Relaxed structures: amorphous Fe55Co25Zr20

A learned potential made each cell by melting and quenching, and DFT then relaxed it at 0 K.

A cell of the glass, with its volume free (Co24Fe54Zr20), relaxed in r2SCAN:
98
Lattice="11.0694 0 0 0 11.0694 0 0 0 11.0694" pbc="T T T"
Fe 1.569 4.399 0.171
Fe 0.807 2.109 0.414
Fe 2.45 9.26 0.419
Co 6.477 0.648 0.521
Zr 6.53 8.268 0.694
Fe 10.894 6.092 0.762
Zr 0.013 10.414 0.84
Fe 9.632 1.573 1.128
Co 2.566 0.609 1.228
Zr 4.644 4.862 1.186
Fe 9.412 8.235 1.176
Fe 4.68 10.304 1.411
Fe 4.633 1.91 1.563
Zr 8.229 5.783 1.665
Zr 7.347 2.784 1.787
Fe 3.82 7.662 1.858
Co 0.928 7.923 1.852
Fe 1.899 5.743 2.135
Fe 2.439 3.06 2.21
Zr 8.042 10.683 2.244
Zr 10.836 3.829 2.515
Fe 0.613 1.013 2.736
Fe 5.971 6.868 3.073
Co 8.039 8.215 3.131
Zr 2.338 9.627 3.148
Fe 10.411 6.843 3.274
Fe 5.68 0.635 3.404
Co 5.629 9.276 3.361
Fe 10.181 9.64 3.518
Fe 3.175 0.942 3.629
Fe 6.373 4.486 3.573
Fe 3.909 5.644 3.563
Co 8.761 4.104 3.859
Fe 2.023 7.057 4.166
Co 1.585 4.775 4.295
Fe 1.279 2.435 4.488
Zr 4.168 3.218 4.497
Fe 7.957 6.135 4.461
Zr 9.601 1.477 4.606
Fe 6.978 2.327 4.584
Fe 4.279 7.829 4.706
Fe 7.62 10.401 4.864
Co 0.827 10.974 4.857
Fe 0.408 8.428 5.089
Fe 6.696 8.069 5.231
Co 9.072 8.101 5.286
Fe 5.729 5.782 5.441
Co 10.086 5.833 5.442
Fe 3.363 9.898 5.556
Fe 4.999 0.984 5.673
Co 10.812 3.554 5.952
Fe 3.446 5.653 5.963
Co 8.385 3.84 6.086
Fe 9.872 10.153 6.101
Co 2.163 3.768 6.336
Fe 5.72 9.967 6.347
Zr 2.512 1.211 6.503
Fe 2.323 7.816 6.521
Fe 6.064 3.686 6.665
Fe 0.961 5.723 6.661
Zr 7.268 1.355 7.054
Fe 1.266 9.878 7.05
Co 7.834 9.146 7.223
Fe 0.008 0.886 7.27
Zr 7.733 6.33 7.283
Zr 4.849 7.7 7.516
Fe 3.889 3.395 7.742
Zr 10.562 7.743 7.656
Fe 9.518 2.527 7.898
Fe 9.96 4.962 7.853
Fe 3.722 10.048 7.95
Co 4.632 1.113 8.131
Co 5.396 5.243 8.325
Fe 2.741 5.931 8.297
Fe 8.954 10.992 8.272
Zr 1.097 3.302 8.648
Co 7.783 3.942 8.572
Fe 2.134 8.301 8.963
Fe 10.815 9.968 9.01
Zr 6.403 10.319 9.233
Fe 0.552 5.885 9.441
Co 6.665 7.511 9.361
Zr 1.935 0.22 9.519
Co 8.694 8.687 9.457
Fe 10.445 1.207 9.762
Zr 5.731 2.762 9.852
Co 3.617 4.588 9.891
Fe 8.124 1.6 9.977
Fe 9.097 6.491 10.009
Co 4.572 6.708 10.126
Co 4.279 8.942 10.182
Fe 6.839 5.296 10.28
Co 4.311 0.331 10.434
Zr 9.695 3.869 10.523
Fe 0.118 8.094 10.477
Fe 3.136 2.492 10.773
Co 8.706 10.53 10.784
Fe 2.363 6.78 10.991

A cell of the glass, with its volume free (Co26Fe56Zr20), relaxed in r2SCAN:
102
Lattice="11.1901 0 0 0 11.1901 0 0 0 11.1901" pbc="T T T"
Fe 7.823 0.82 0.008
Co 1.75 3.923 0.534
Fe 9.98 6.567 0.468
Zr 0.928 10.568 0.471
Co 2.631 1.446 0.613
Fe 0.333 2.136 0.642
Fe 3.87 10.393 0.825
Zr 5.881 5.446 0.863
Fe 4.144 3.404 0.997
Co 4.688 8.051 0.995
Zr 6.93 9.676 1.029
Co 9.696 0.224 1.319
Fe 9.134 2.407 1.364
Fe 9.75 8.855 1.435
Fe 8.724 4.806 1.5
Co 0.744 7.749 1.482
Fe 7.853 7.186 1.635
Fe 0.537 5.457 1.791
Fe 6.809 3.146 1.964
Fe 4.376 1.354 2.243
Zr 3.163 5.876 2.347
Fe 2.76 8.731 2.325
Fe 10.75 3.511 2.601
Fe 2.446 0.045 2.841
Zr 6.848 0.741 2.782
Fe 11.133 0.997 3.021
Fe 5.679 7.547 3.032
Zr 2.094 2.847 3.149
Fe 4.714 10.064 3.064
Fe 7.093 5.221 3.241
Fe 4.765 3.612 3.347
Co 9.078 10.496 3.312
Zr 9.91 6.629 3.407
Zr 0.388 9.524 3.575
Co 8.985 1.807 3.725
Co 1.507 7.103 3.86
Fe 7.162 9.337 3.855
Fe 8.985 4.091 4.087
Fe 0.675 4.883 4.522
Co 7.63 7.085 4.529
Fe 6.776 2.914 4.558
Fe 5.218 5.604 4.593
Fe 3.801 7.666 4.576
Fe 2.855 9.826 4.909
Co 1.375 0.593 5.003
Zr 4.345 1.212 5.042
Co 10.939 2.527 5
Co 2.973 4.931 5.041
Fe 9.389 8.907 4.994
Co 5.209 9.879 5.304
Fe 10.026 0.16 5.384
Fe 7.345 0.526 5.377
Fe 5.856 7.72 5.791
Fe 11.099 7.25 5.92
Co 4.758 3.723 6.094
Fe 10.038 4.93 6.108
Fe 8.882 2.602 6.156
Fe 2.258 6.857 6.19
Fe 7.611 9.554 6.335
Zr 7.281 5.01 6.369
Fe 0.887 9.592 6.356
Zr 1.83 2.823 6.506
Fe 8.833 7.211 6.523
Co 6.542 2.363 6.88
Co 4.564 6.128 6.96
Fe 2.558 0.159 7.129
Co 0.056 0.809 7.238
Fe 0.931 5.3 7.263
Fe 8.534 0.635 7.467
Zr 3.594 8.706 7.547
Zr 5.676 11 7.664
Co 10.602 3.168 7.774
Fe 4.218 1.997 7.89
Zr 9.882 9.464 7.896
Co 3.289 4.264 7.954
Zr 6.826 7.67 8.247
Fe 0.901 7.791 8.231
Co 8.389 3.643 8.487
Fe 2.655 6.283 8.648
Zr 9.93 5.983 8.73
Co 1.093 10.155 8.877
Fe 7.119 1.729 9.005
Zr 5.631 4.21 9.063
Fe 1.43 1.348 9.202
Fe 1.053 3.901 9.38
Fe 7.579 10.336 9.437
Co 4.75 6.822 9.596
Fe 3.264 10.991 9.562
Zr 9.924 1.468 9.724
Fe 3.178 2.842 9.964
Fe 5.096 9.434 9.972
Fe 8.702 8.082 10.329
Co 11.079 8.282 10.328
Fe 7.932 5.679 10.369
Fe 0.96 6.077 10.569
Zr 2.634 8.227 10.62
Co 9.626 10.162 10.567
Fe 3.352 5.256 10.671
Zr 5.29 1.218 10.791
Fe 7.663 3.345 10.821
Co 6.534 7.731 10.758
Co 10.293 4.158 10.914

A cell of the glass, with its volume free (Co24Fe54Zr20), relaxed in r2SCAN:
98
Lattice="11.064 0 0 0 11.064 0 0 0 11.064" pbc="T T T"
Co 1.396 0.602 0.188
Fe 8.493 9.477 0.302
Zr 0.275 9.073 0.383
Co 0.925 4.661 0.54
Fe 7.286 3.815 0.572
Co 7.384 0.717 0.85
Fe 6.982 7.763 0.987
Zr 3.165 5.673 1.299
Zr 5.172 2.667 1.443
Co 2.794 9.965 1.361
Fe 10.753 6.488 1.484
Zr 0.304 2.304 1.716
Co 5.863 5.701 1.739
Co 8.656 2.365 1.846
Fe 8.316 5.957 1.792
Fe 2.938 1.119 2.075
Co 5.066 0.032 2.171
Fe 9.451 10.974 2.189
Fe 9.249 8.278 2.255
Fe 7.16 9.856 2.31
Zr 4.545 8.289 2.372
Fe 9.896 4.308 2.495
Fe 2.576 3.393 2.686
Fe 0.838 10.809 2.672
Fe 1.131 5.329 3.043
Zr 1.152 8.176 3.345
Co 4.549 4.224 3.418
Fe 7.566 1.124 3.559
Zr 7.163 4.139 3.656
Co 10.326 1.288 4.026
Fe 3.119 6.532 4.014
Zr 7.095 7.484 3.952
Fe 3.207 10.349 3.998
Co 1.823 1.517 4.172
Co 5.817 10.055 4.185
Fe 0.442 3.528 4.31
Zr 4.848 1.719 4.382
Zr 9.83 6.209 4.42
Co 5.24 5.964 4.621
Zr 9.2 9.795 4.613
Fe 9.357 3.248 5.008
Fe 1.036 10.483 5.133
Fe 4.611 8.151 5.226
Fe 1.242 6.113 5.403
Zr 2.779 3.927 5.452
Fe 6.8 0.292 5.837
Fe 7.263 2.711 5.927
Fe 2.384 8.347 5.904
Co 9.046 1.052 6.067
Co 8.152 5.063 6.14
Fe 5.373 4.225 6.168
Fe 0.072 8.112 6.24
Co 4.398 10.434 6.223
Fe 2.972 1.194 6.275
Fe 6.497 8.993 6.317
Co 10.948 4.519 6.493
Fe 8.685 7.945 6.491
Fe 3.76 6.166 6.672
Fe 6.389 6.593 6.676
Zr 0.443 1.882 6.753
Fe 10.569 10.236 7.024
Fe 5.295 1.846 7.147
Co 8.284 10.135 7.398
Fe 2.058 10.345 7.382
Co 1.614 6.286 7.666
Fe 9.439 3.221 7.786
Fe 7.516 1.469 7.948
Zr 9.829 6.249 8.045
Fe 6.012 10.538 8.1
Zr 4.043 8.388 8.196
Co 9.637 0.789 8.538
Zr 3.729 3.493 8.491
Zr 7.011 4.159 8.497
Fe 4.009 0.41 8.551
Co 5.162 5.925 8.631
Co 1.127 8.443 8.608
Fe 0.885 4.274 8.804
Fe 2.029 1.513 8.974
Zr 7.19 8.036 9.004
Fe 9.81 9.045 9.082
Fe 0.473 10.833 9.196
Fe 2.951 5.906 9.594
Fe 7.775 10.876 9.688
Fe 5.924 1.725 9.826
Fe 11.028 2.319 9.84
Fe 2.609 10.042 9.907
Fe 8.427 2.189 10.192
Fe 0.62 6.576 10.16
Co 7.162 5.901 10.517
Fe 5.076 4.517 10.609
Zr 9.611 4.571 10.684
Fe 4.992 7.086 10.743
Fe 3.699 1.029 10.838
Co 9.206 7.26 10.828
Zr 5.387 9.954 10.855
Fe 9.919 0.375 10.98
Co 2.797 7.998 10.969
Fe 2.549 3.085 11.052

A cell of the glass, with its volume free (Co26Fe56Zr20), relaxed in r2SCAN:
102
Lattice="11.1855 0 0 0 11.1855 0 0 0 11.1855" pbc="T T T"
Co 5.605 4.429 0.212
Fe 7.729 6.802 0.352
Zr 3.016 8.32 0.383
Co 1.757 10.624 0.406
Zr 3.94 0.576 0.87
Fe 6.152 2.187 0.916
Zr 8.274 4.142 0.931
Co 0.31 4.968 0.937
Fe 1.734 2.882 1.231
Fe 2.738 5.442 1.189
Co 0.239 9.059 1.193
Fe 6.726 10.951 1.341
Fe 5.486 8.914 1.36
Zr 5.353 6.285 1.792
Fe 9.122 10.054 1.856
Zr 9.912 6.775 2
Zr 0.122 0.618 2.089
Co 7.597 8.361 2.052
Fe 10.657 3.251 2.293
Fe 1.363 7.22 2.536
Fe 8.319 1.505 2.58
Zr 3.939 3.391 2.845
Fe 2 9.699 2.823
Co 4.614 10.257 3.026
Fe 6.69 3.537 3.078
Co 1.272 4.847 3.074
Co 3.614 8.041 3.105
Fe 5.669 1.232 3.192
Fe 2.927 0.715 3.288
Fe 7.64 6.015 3.26
Fe 10.863 8.961 3.564
Fe 3.228 5.906 3.715
Fe 7.033 10.462 3.711
Fe 1.394 2.49 3.841
Fe 8.978 3.949 3.752
Fe 5.84 8.089 3.928
Co 9.412 10.837 4.152
Fe 5.448 5.297 4.316
Fe 8.355 8.502 4.28
Fe 10.232 1.881 4.4
Co 11.142 4.166 4.769
Fe 7.792 1.622 4.92
Zr 0.907 11.066 5.093
Co 5.706 2.772 5.183
Zr 9.736 6.346 5.236
Fe 3.297 1.94 5.369
Fe 7.397 4.428 5.409
Zr 1.528 7.333 5.448
Zr 3.655 9.743 5.369
Fe 2.232 4.373 5.466
Co 6.952 6.694 5.462
Fe 5.554 0.38 5.551
Co 4.252 6.963 5.637
Fe 10.229 9.246 6.001
Fe 7.81 10.389 6.09
Co 5.985 8.897 6.2
Fe 4.509 4.402 6.319
Co 9.764 0.632 6.447
Co 0.821 2.282 6.387
Zr 9.49 3.353 6.667
Fe 8.193 8.078 6.877
Co 0.538 5.193 7.136
Co 2.865 0.564 7.305
Fe 4.829 2.161 7.327
Fe 1.263 9.216 7.271
Co 3.04 5.752 7.522
Fe 2.549 3.174 7.634
Fe 6.712 3.826 7.602
Fe 8.47 5.698 7.611
Zr 7.32 1.198 7.821
Zr 5.845 6.467 7.791
Fe 10.447 7.483 7.777
Co 5.036 10.81 7.805
Fe 0.576 0.07 7.907
Zr 3.638 8.412 8.23
Fe 6.582 9.282 8.501
Co 0.032 3.458 8.649
Co 1.364 7.031 8.561
Zr 9.312 9.992 8.58
Fe 10.061 1.489 8.751
Fe 4.545 4.089 8.865
Fe 8.109 7.527 9.24
Fe 8.626 3.427 9.31
Fe 2.693 10.559 9.389
Fe 4.413 1.303 9.477
Fe 0.747 9.021 9.683
Zr 1.656 1.663 9.832
Co 6.39 2.806 9.8
Co 7.082 5.255 9.765
Zr 1.827 4.771 9.868
Zr 10.042 5.696 9.858
Co 6.472 0.269 10.115
Fe 4.066 6.051 10.202
Fe 4.934 9.882 10.302
Fe 5.776 7.634 10.376
Fe 10.923 10.913 10.599
Co 7.483 9.361 10.844
Fe 10.707 3.012 10.926
Fe 9.699 8.479 10.91
Fe 3.756 3.214 11.03
Zr 8.662 1.095 11.056
Fe 0.759 7.057 11.11
